Relaxed crystal structures

Cs2VF6 (Cmcm), relaxed in r2SCAN:
{"group": "Cmcm", "cell": {"a": 6.186, "b": 14.609, "c": 7.272}, "sites": [["Cs", "4c", 0, 0.0461, 0.25], ["Cs", "4c", 0, 0.7284, 0.25], ["V", "4c", 0, 0.3853, 0.25], ["F", "4c", 0, 0.2597, 0.25], ["F", "4c", 0, 0.5073, 0.25], ["F", "16h", 0.2181, 0.3823, 0.0708]]}

Cs2NaVF6 (R-3m), relaxed in r2SCAN:
{"group": "R-3m", "cell": {"a": 6.259, "c": 30.381}, "sites": [["Cs", "6c", 0, 0, 0.1276], ["Cs", "6c", 0, 0, 0.2823], ["Na", "6c", 0, 0, 0.4035], ["V", "3a", 0, 0, 0], ["V", "3b", 0, 0, 0.5], ["F", "18h", 0.1432, 0.8568, 0.4614], ["F", "18h", 0.1848, 0.8152, 0.6302]]}

CsVF3 (Pm-3m), relaxed in r2SCAN:
{"group": "Pm-3m", "cell": {"a": 4.273}, "sites": [["Cs", "1b", 0.5, 0.5, 0.5], ["V", "1a", 0, 0, 0], ["F", "3d", 0.5, 0, 0]]}

Cs2MgVF6 (Fm-3m), relaxed in r2SCAN:
{"group": "Fm-3m", "cell": {"a": 8.455}, "sites": [["Cs", "8c", 0.25, 0.25, 0.25], ["V", "4a", 0, 0, 0], ["Mg", "4b", 0.5, 0.5, 0.5], ["F", "24e", 0.255, 0, 0]]}

CsZrVF7 (Cmcm), relaxed in r2SCAN:
{"group": "Cmcm", "cell": {"a": 6.585, "b": 11.512, "c": 8.263}, "sites": [["Cs", "4a", 0, 0, 0], ["V", "4c", 0, 0.3222, 0.25], ["Zr", "4c", 0, 0.6846, 0.25], ["F", "4c", 0, 0.5027, 0.25], ["F", "8g", 0.3151, 0.3359, 0.25], ["F", "8g", 0.1993, 0.1401, 0.25], ["F", "8f", 0, 0.3141, 0.5025]]}

Cs2AlVF6 (I4/mmm), relaxed in r2SCAN:
{"group": "I4/mmm", "cell": {"a": 5.62, "c": 10.905}, "sites": [["Cs", "4d", 0, 0.5, 0.25], ["V", "2a", 0, 0, 0], ["Al", "2b", 0, 0, 0.5], ["F", "8h", 0.2681, 0.2681, 0], ["F", "4e", 0, 0, 0.3367]]}

Cs2NaAlF6 (Fm-3m), no spin, relaxed in r2SCAN:
{"group": "Fm-3m", "cell": {"a": 8.597}, "sites": [["Cs", "8c", 0.25, 0.25, 0.25], ["Na", "4a", 0, 0, 0], ["Al", "4b", 0.5, 0.5, 0.5], ["F", "24e", 0.2864, 0, 0]]}

Cs2CaVF6 (Fm-3m), relaxed in r2SCAN:
{"group": "Fm-3m", "cell": {"a": 8.771}, "sites": [["Cs", "8c", 0.25, 0.25, 0.25], ["V", "4a", 0, 0, 0], ["Ca", "4b", 0.5, 0.5, 0.5], ["F", "24e", 0.2408, 0, 0]]}

CsAlVF6 (F-43m), relaxed in r2SCAN:
{"group": "F-43m", "cell": {"a": 8.039}, "sites": [["Cs", "4c", 0.25, 0.25, 0.25], ["V", "4a", 0, 0, 0], ["Al", "4b", 0.5, 0.5, 0.5], ["F", "24f", 0.2702, 0, 0]]}
